Relaxed structures from a DFT study of atomic S adsorbed on fluorinated α-Al2O3(0001), with 15.3 bridging F per nm²

They can include metastable forms and reference structures, such as a clean host or a free molecule. Learned potentials proposed many of the starting structures, and made any amorphous part.

A slab (Al42F42O42S, net moment 2 μB), relaxed in r2SCAN+rVV10 with the first 28 atoms held:
127
Lattice="12.5758 0 0 -6.2879 10.891 0 0 0 23" pbc="T T F"
F 10.91 0.639 5
F 1.387 1.123 5.001
F 3.873 1.349 5.001
F 6.419 2.195 5.001
F 9.472 2.679 5
F -0.618 2.905 5
F 1.928 3.751 5
F 4.981 4.235 5
F 7.466 4.461 5
F -2.563 5.307 5
F 0.489 5.791 5
F 2.975 6.017 5
F 5.521 6.863 5
F -4.002 7.347 5
F -1.516 7.573 5
F 1.03 8.419 5.001
F 4.082 8.903 5
F 6.568 9.129 5
F -3.462 9.975 5
F -0.409 10.459 5
F 2.077 10.684 5
Al 5.391 1.038 5.824
Al 0.899 2.593 5.824
Al 8.984 4.149 5.824
Al 4.492 5.705 5.824
Al 0.001 7.261 5.824
Al -4.49 8.817 5.824
Al 3.594 10.373 5.824
Al 2.696 0.519 6.153
Al 10.78 2.075 6.152
Al 6.289 3.631 6.153
Al 1.797 5.186 6.152
Al -2.694 6.742 6.152
Al 5.391 8.298 6.152
Al 0.899 9.854 6.152
O 4.28 0.076 7.066
O 6.778 0.556 7.066
O 9.605 0.924 7.066
O -0.212 1.632 7.066
O 2.287 2.112 7.066
O 5.113 2.48 7.066
O 7.873 3.188 7.066
O 10.371 3.668 7.065
O 0.622 4.036 7.066
O 3.382 4.744 7.066
O 5.88 5.224 7.065
O 8.707 5.591 7.065
O -1.11 6.3 7.066
O 1.389 6.78 7.066
O 4.215 7.147 7.065
O 6.975 7.856 7.066
O -3.103 8.336 7.065
O -0.276 8.704 7.066
O 2.483 9.412 7.066
O 4.982 9.892 7.066
O -4.768 10.259 7.066
Al 0.001 0.001 7.88
Al 8.085 1.556 7.881
Al 3.594 3.112 7.881
Al -0.897 4.668 7.881
Al 7.187 6.223 7.881
Al 2.696 7.779 7.88
Al -1.796 9.335 7.881
Al 5.39 1.038 8.425
Al 0.899 2.594 8.426
Al 8.984 4.149 8.426
Al 4.492 5.705 8.425
Al 0.001 7.26 8.426
Al -4.491 8.817 8.426
Al 3.594 10.373 8.425
O 8.362 0.113 9.241
O 11.189 0.482 9.242
O 1.113 0.961 9.241
O 3.87 1.669 9.242
O 6.697 2.038 9.242
O 9.197 2.517 9.242
O -0.621 3.224 9.241
O 2.206 3.594 9.242
O 4.706 4.073 9.242
O 7.463 4.78 9.241
O -2.285 5.15 9.241
O 0.214 5.628 9.241
O 2.972 6.336 9.241
O 5.8 6.706 9.24
O 8.299 7.184 9.241
O -1.519 7.892 9.241
O 1.308 8.262 9.242
O 3.807 8.741 9.241
O 6.565 9.448 9.242
O -3.184 9.818 9.242
O -0.684 10.297 9.241
Al 2.696 0.519 10.163
Al 10.78 2.075 10.164
Al 6.289 3.631 10.163
Al 1.797 5.186 10.163
Al -2.694 6.742 10.163
Al 5.391 8.296 10.16
Al 0.898 9.855 10.159
Al 0.002 0.001 10.475
Al 8.086 1.556 10.477
Al 3.594 3.112 10.477
Al -0.898 4.667 10.477
Al 7.187 6.223 10.476
Al 2.696 7.777 10.476
Al -1.795 9.335 10.476
F 7.057 0.4 11.31
F 9.601 1.24 11.309
F -0.484 1.469 11.31
F 2.565 1.957 11.31
F 5.109 2.798 11.31
F 7.6 3.025 11.31
F -1.927 3.513 11.31
F 0.617 4.354 11.31
F 3.108 4.581 11.31
F 6.158 5.069 11.31
F 8.702 5.91 11.31
F -1.383 6.136 11.31
F 1.666 6.625 11.31
F 4.213 7.466 11.307
F 6.702 7.693 11.309
F -2.824 8.18 11.31
F -0.28 9.022 11.309
F 2.211 9.25 11.308
F 5.26 9.737 11.312
F -4.773 10.577 11.31
F -2.281 10.803 11.31
S 3.613 9.94 14.057

A slab (Al42F42O42S, net moment 2 μB), relaxed in r2SCAN+rVV10 with the first 28 atoms held:
127
Lattice="12.5758 0 0 -6.2879 10.891 0 0 0 23" pbc="T T F"
F 10.91 0.639 5
F 1.387 1.123 5.001
F 3.873 1.349 5.001
F 6.419 2.195 5.001
F 9.472 2.679 5
F -0.618 2.905 5
F 1.928 3.751 5
F 4.981 4.235 5
F 7.466 4.461 5
F -2.563 5.307 5
F 0.489 5.791 5
F 2.975 6.017 5
F 5.521 6.863 5
F -4.002 7.347 5
F -1.516 7.573 5
F 1.03 8.419 5.001
F 4.082 8.903 5
F 6.568 9.129 5
F -3.462 9.975 5
F -0.409 10.459 5
F 2.077 10.684 5
Al 5.391 1.038 5.824
Al 0.899 2.593 5.824
Al 8.984 4.149 5.824
Al 4.492 5.705 5.824
Al 0.001 7.261 5.824
Al -4.49 8.817 5.824
Al 3.594 10.373 5.824
Al 2.696 0.519 6.153
Al 10.78 2.075 6.152
Al 6.289 3.631 6.153
Al 1.797 5.186 6.152
Al -2.694 6.742 6.152
Al 5.39 8.298 6.152
Al 0.899 9.854 6.153
O 4.28 0.076 7.066
O 6.778 0.556 7.066
O 9.605 0.924 7.066
O -0.212 1.632 7.066
O 2.287 2.112 7.066
O 5.114 2.48 7.066
O 7.873 3.188 7.066
O 10.371 3.668 7.066
O 0.622 4.036 7.066
O 3.382 4.744 7.066
O 5.88 5.224 7.066
O 8.707 5.592 7.066
O -1.11 6.3 7.066
O 1.389 6.779 7.066
O 4.215 7.147 7.066
O 6.975 7.856 7.065
O -3.103 8.336 7.066
O -0.276 8.703 7.066
O 2.483 9.412 7.066
O 4.982 9.891 7.066
O -4.768 10.259 7.066
Al 0.001 0 7.881
Al 8.085 1.556 7.881
Al 3.594 3.112 7.881
Al -0.897 4.668 7.881
Al 7.187 6.224 7.88
Al 2.696 7.78 7.88
Al -1.796 9.336 7.881
Al 5.391 1.037 8.426
Al 0.899 2.593 8.425
Al 8.984 4.149 8.426
Al 4.492 5.705 8.426
Al 0.001 7.261 8.425
Al -4.491 8.818 8.425
Al 3.594 10.373 8.426
O 8.362 0.113 9.242
O 11.188 0.482 9.242
O 1.113 0.961 9.242
O 3.87 1.669 9.242
O 6.697 2.038 9.242
O 9.197 2.517 9.242
O -0.621 3.224 9.242
O 2.206 3.594 9.241
O 4.706 4.073 9.242
O 7.464 4.781 9.242
O -2.285 5.15 9.242
O 0.214 5.629 9.242
O 2.972 6.336 9.242
O 5.799 6.706 9.242
O 8.298 7.185 9.241
O -1.52 7.892 9.241
O 1.308 8.261 9.242
O 3.808 8.74 9.241
O 6.565 9.448 9.242
O -3.184 9.818 9.242
O -0.684 10.296 9.242
Al 2.696 0.519 10.163
Al 10.78 2.075 10.164
Al 6.289 3.63 10.163
Al 1.798 5.185 10.16
Al -2.695 6.743 10.159
Al 5.391 8.298 10.163
Al 0.899 9.854 10.164
Al 0.001 0 10.477
Al 8.085 1.556 10.477
Al 3.594 3.112 10.477
Al -0.897 4.666 10.477
Al 7.187 6.223 10.476
Al 2.697 7.781 10.475
Al -1.796 9.336 10.476
F 7.056 0.401 11.31
F 9.6 1.242 11.31
F -0.485 1.469 11.31
F 2.565 1.957 11.31
F 5.109 2.799 11.311
F 7.6 3.025 11.31
F -1.927 3.513 11.31
F 0.62 4.354 11.308
F 3.108 4.582 11.309
F 6.159 5.069 11.311
F 8.703 5.911 11.309
F -1.382 6.139 11.308
F 1.667 6.625 11.311
F 4.21 7.466 11.31
F 6.702 7.692 11.31
F -2.823 8.179 11.311
F -0.281 9.019 11.308
F 2.21 9.248 11.31
F 5.26 9.736 11.31
F -4.772 10.578 11.31
F -2.281 10.804 11.311
S 0.055 6.725 14.061

A slab (Al42F42O42S, net moment 2 μB), relaxed in r2SCAN+rVV10 with the first 28 atoms held:
127
Lattice="12.5758 0 0 -6.2879 10.891 0 0 0 23" pbc="T T F"
F 10.91 0.639 5
F 1.387 1.123 5.001
F 3.873 1.349 5.001
F 6.419 2.195 5.001
F 9.472 2.679 5
F -0.618 2.905 5
F 1.928 3.751 5
F 4.981 4.235 5
F 7.466 4.461 5
F -2.563 5.307 5
F 0.489 5.791 5
F 2.975 6.017 5
F 5.521 6.863 5
F -4.002 7.347 5
F -1.516 7.573 5
F 1.03 8.419 5.001
F 4.082 8.903 5
F 6.568 9.129 5
F -3.462 9.975 5
F -0.409 10.459 5
F 2.077 10.684 5
Al 5.391 1.038 5.824
Al 0.899 2.593 5.824
Al 8.984 4.149 5.824
Al 4.492 5.705 5.824
Al 0.001 7.261 5.824
Al -4.49 8.817 5.824
Al 3.594 10.373 5.824
Al 2.696 0.519 6.153
Al 10.78 2.075 6.152
Al 6.289 3.631 6.153
Al 1.797 5.186 6.152
Al -2.694 6.742 6.152
Al 5.39 8.298 6.152
Al 0.899 9.854 6.153
O 4.28 0.076 7.066
O 6.779 0.556 7.066
O 9.605 0.924 7.066
O -0.212 1.632 7.066
O 2.287 2.112 7.066
O 5.113 2.48 7.066
O 7.873 3.188 7.066
O 10.371 3.668 7.066
O 0.622 4.036 7.066
O 3.382 4.744 7.066
O 5.88 5.224 7.066
O 8.707 5.592 7.065
O -1.11 6.3 7.066
O 1.389 6.779 7.066
O 4.215 7.147 7.066
O 6.975 7.856 7.065
O -3.103 8.335 7.066
O -0.276 8.703 7.066
O 2.483 9.412 7.066
O 4.982 9.891 7.066
O -4.768 10.259 7.066
Al 0.001 0 7.881
Al 8.085 1.556 7.881
Al 3.594 3.112 7.881
Al -0.897 4.668 7.881
Al 7.187 6.224 7.88
Al 2.695 7.78 7.881
Al -1.795 9.335 7.881
Al 5.391 1.037 8.425
Al 0.899 2.593 8.426
Al 8.984 4.149 8.426
Al 4.492 5.705 8.426
Al 0.001 7.261 8.426
Al -4.49 8.817 8.425
Al 3.594 10.373 8.425
O 8.362 0.113 9.242
O 11.188 0.482 9.242
O 1.113 0.961 9.242
O 3.871 1.669 9.241
O 6.697 2.038 9.242
O 9.197 2.517 9.242
O -0.621 3.225 9.242
O 2.206 3.594 9.242
O 4.706 4.073 9.242
O 7.463 4.78 9.241
O -2.286 5.15 9.241
O 0.214 5.629 9.241
O 2.972 6.336 9.242
O 5.799 6.706 9.242
O 8.299 7.184 9.241
O -1.519 7.892 9.241
O 1.308 8.262 9.242
O 3.807 8.74 9.241
O 6.565 9.447 9.242
O -3.183 9.818 9.241
O -0.684 10.296 9.242
Al 2.697 0.519 10.159
Al 10.78 2.075 10.164
Al 6.288 3.63 10.163
Al 1.797 5.186 10.163
Al -2.694 6.742 10.164
Al 5.389 8.299 10.16
Al 0.899 9.854 10.163
Al -0.001 0 10.477
Al 8.086 1.556 10.477
Al 3.594 3.112 10.476
Al -0.898 4.668 10.477
Al 7.188 6.222 10.474
Al 2.695 7.779 10.476
Al -1.795 9.335 10.476
F 7.056 0.401 11.31
F 9.6 1.242 11.31
F -0.484 1.469 11.31
F 2.565 1.956 11.309
F 5.108 2.798 11.31
F 7.599 3.025 11.31
F -1.927 3.513 11.31
F 0.617 4.354 11.31
F 3.108 4.58 11.311
F 6.158 5.069 11.31
F 8.701 5.91 11.31
F -1.383 6.137 11.31
F 1.667 6.624 11.31
F 4.211 7.465 11.309
F 6.702 7.691 11.311
F -2.827 8.181 11.307
F -0.281 9.022 11.31
F 2.21 9.248 11.31
F 5.258 9.734 11.308
F -4.771 10.575 11.308
F -2.283 10.803 11.311
S -4.959 9.009 14.059

A slab (Al42F42O42S, net moment 2 μB), relaxed in r2SCAN+rVV10 with the first 28 atoms held:
127
Lattice="12.5758 0 0 -6.2879 10.891 0 0 0 23" pbc="T T F"
F 10.91 0.639 5
F 1.387 1.123 5.001
F 3.873 1.349 5.001
F 6.419 2.195 5.001
F 9.472 2.679 5
F -0.618 2.905 5
F 1.928 3.751 5
F 4.981 4.235 5
F 7.466 4.461 5
F -2.563 5.307 5
F 0.489 5.791 5
F 2.975 6.017 5
F 5.521 6.863 5
F -4.002 7.347 5
F -1.516 7.573 5
F 1.03 8.419 5.001
F 4.082 8.903 5
F 6.568 9.129 5
F -3.462 9.975 5
F -0.409 10.459 5
F 2.077 10.684 5
Al 5.391 1.038 5.824
Al 0.899 2.593 5.824
Al 8.984 4.149 5.824
Al 4.492 5.705 5.824
Al 0.001 7.261 5.824
Al -4.49 8.817 5.824
Al 3.594 10.373 5.824
Al 2.696 0.519 6.153
Al 10.78 2.075 6.152
Al 6.289 3.631 6.153
Al 1.797 5.186 6.152
Al -2.694 6.742 6.152
Al 5.391 8.298 6.152
Al 0.899 9.854 6.153
O 4.28 0.076 7.066
O 6.778 0.556 7.066
O 9.605 0.924 7.066
O -0.212 1.632 7.066
O 2.287 2.112 7.066
O 5.113 2.48 7.066
O 7.873 3.188 7.066
O 10.371 3.668 7.066
O 0.622 4.036 7.066
O 3.382 4.744 7.065
O 5.88 5.224 7.066
O 8.707 5.592 7.065
O -1.11 6.3 7.066
O 1.389 6.779 7.066
O 4.215 7.148 7.065
O 6.975 7.856 7.066
O -3.103 8.336 7.066
O -0.276 8.703 7.066
O 2.483 9.412 7.066
O 4.982 9.892 7.066
O -4.768 10.259 7.066
Al 0.001 0 7.88
Al 8.085 1.556 7.881
Al 3.594 3.112 7.881
Al -0.897 4.668 7.881
Al 7.187 6.224 7.881
Al 2.696 7.78 7.88
Al -1.796 9.335 7.881
Al 5.39 1.037 8.426
Al 0.899 2.593 8.425
Al 8.983 4.15 8.425
Al 4.493 5.705 8.425
Al 0 7.261 8.426
Al -4.49 8.817 8.426
Al 3.594 10.373 8.426
O 8.362 0.113 9.242
O 11.189 0.483 9.242
O 1.112 0.961 9.242
O 3.87 1.669 9.241
O 6.697 2.038 9.242
O 9.196 2.517 9.241
O -0.621 3.224 9.242
O 2.206 3.595 9.24
O 4.706 4.073 9.242
O 7.463 4.78 9.241
O -2.286 5.15 9.241
O 0.214 5.628 9.242
O 2.973 6.336 9.241
O 5.799 6.706 9.241
O 8.299 7.185 9.241
O -1.52 7.892 9.242
O 1.308 8.262 9.242
O 3.807 8.741 9.242
O 6.565 9.448 9.241
O -3.184 9.818 9.242
O -0.684 10.296 9.242
Al 2.696 0.519 10.164
Al 10.778 2.075 10.16
Al 6.289 3.631 10.163
Al 1.799 5.187 10.159
Al -2.694 6.743 10.163
Al 5.39 8.298 10.163
Al 0.899 9.854 10.163
Al 8.085 1.556 10.476
Al 3.595 3.112 10.476
Al -0.9 4.668 10.477
Al 7.187 6.224 10.476
Al 2.695 7.78 10.476
Al -1.796 9.336 10.477
Al -6.286 10.889 10.475
F 7.056 0.401 11.311
F 9.601 1.242 11.309
F -0.485 1.468 11.311
F 2.562 1.958 11.308
F 5.109 2.798 11.31
F 7.6 3.025 11.31
F -1.928 3.511 11.307
F 0.619 4.352 11.307
F 3.107 4.58 11.311
F 6.158 5.069 11.31
F 8.702 5.91 11.31
F -1.383 6.137 11.31
F 1.667 6.623 11.309
F 4.21 7.466 11.31
F 6.701 7.692 11.31
F -2.825 8.181 11.31
F -0.281 9.022 11.31
F 2.21 9.248 11.311
F 5.26 9.737 11.31
F -4.773 10.578 11.311
F -2.281 10.805 11.31
S 0.422 2.817 14.059

A slab (Al42F42O42S, net moment 2 μB), relaxed in r2SCAN+rVV10 with the first 28 atoms held:
127
Lattice="12.5758 0 0 -6.2879 10.891 0 0 0 23" pbc="T T F"
F 10.91 0.639 5
F 1.387 1.123 5.001
F 3.873 1.349 5.001
F 6.419 2.195 5.001
F 9.472 2.679 5
F -0.618 2.905 5
F 1.928 3.751 5
F 4.981 4.235 5
F 7.466 4.461 5
F -2.563 5.307 5
F 0.489 5.791 5
F 2.975 6.017 5
F 5.521 6.863 5
F -4.002 7.347 5
F -1.516 7.573 5
F 1.03 8.419 5.001
F 4.082 8.903 5
F 6.568 9.129 5
F -3.462 9.975 5
F -0.409 10.459 5
F 2.077 10.684 5
Al 5.391 1.038 5.824
Al 0.899 2.593 5.824
Al 8.984 4.149 5.824
Al 4.492 5.705 5.824
Al 0.001 7.261 5.824
Al -4.49 8.817 5.824
Al 3.594 10.373 5.824
Al 2.696 0.519 6.153
Al 10.78 2.075 6.152
Al 6.289 3.631 6.153
Al 1.797 5.186 6.152
Al -2.694 6.742 6.152
Al 5.391 8.298 6.152
Al 0.899 9.854 6.152
O 4.28 0.076 7.066
O 6.778 0.556 7.066
O 9.605 0.924 7.066
O -0.212 1.632 7.066
O 2.287 2.112 7.066
O 5.113 2.48 7.066
O 7.873 3.188 7.066
O 10.371 3.668 7.065
O 0.622 4.036 7.066
O 3.382 4.744 7.066
O 5.88 5.224 7.066
O 8.707 5.592 7.066
O -1.11 6.3 7.066
O 1.389 6.78 7.066
O 4.215 7.148 7.066
O 6.975 7.856 7.066
O -3.103 8.335 7.066
O -0.276 8.703 7.066
O 2.483 9.412 7.066
O 4.982 9.892 7.066
O -4.767 10.259 7.066
Al 0.001 0 7.881
Al 8.085 1.556 7.881
Al 3.594 3.112 7.881
Al -0.897 4.668 7.881
Al 7.187 6.224 7.881
Al 2.696 7.78 7.88
Al -1.796 9.335 7.88
Al 5.39 1.038 8.426
Al 0.899 2.593 8.426
Al 8.983 4.149 8.425
Al 4.492 5.705 8.426
Al 0.001 7.261 8.426
Al -4.49 8.817 8.425
Al 3.594 10.373 8.425
O 8.362 0.113 9.242
O 11.188 0.482 9.242
O 1.113 0.961 9.241
O 3.87 1.668 9.242
O 6.697 2.038 9.242
O 9.197 2.517 9.242
O -0.621 3.224 9.242
O 2.206 3.594 9.242
O 4.706 4.073 9.242
O 7.463 4.78 9.242
O -2.285 5.15 9.241
O 0.215 5.629 9.242
O 2.972 6.336 9.242
O 5.799 6.706 9.242
O 8.299 7.185 9.242
O -1.52 7.892 9.242
O 1.308 8.262 9.242
O 3.807 8.741 9.241
O 6.565 9.448 9.241
O -3.183 9.817 9.242
O -0.683 10.296 9.241
Al 2.696 0.519 10.164
Al 10.78 2.075 10.163
Al 6.288 3.63 10.164
Al 1.798 5.186 10.163
Al -2.693 6.74 10.16
Al 5.389 8.299 10.159
Al 0.9 9.854 10.163
Al 0.001 0.001 10.477
Al 8.085 1.556 10.477
Al 3.594 3.112 10.477
Al -0.897 4.668 10.476
Al 7.188 6.221 10.477
Al 2.696 7.779 10.476
Al -1.795 9.337 10.475
F 7.057 0.401 11.31
F 9.6 1.242 11.31
F -0.485 1.469 11.31
F 2.564 1.957 11.31
F 5.109 2.798 11.31
F 7.6 3.025 11.31
F -1.927 3.513 11.31
F 0.617 4.354 11.31
F 3.108 4.581 11.31
F 6.157 5.069 11.31
F 8.704 5.91 11.308
F -1.383 6.137 11.309
F 1.667 6.625 11.311
F 4.212 7.467 11.309
F 6.703 7.695 11.307
F -2.824 8.181 11.311
F -0.281 9.022 11.31
F 2.21 9.248 11.31
F 5.261 9.735 11.311
F -4.772 10.575 11.307
F -2.281 10.803 11.311
S -4.453 8.293 14.059
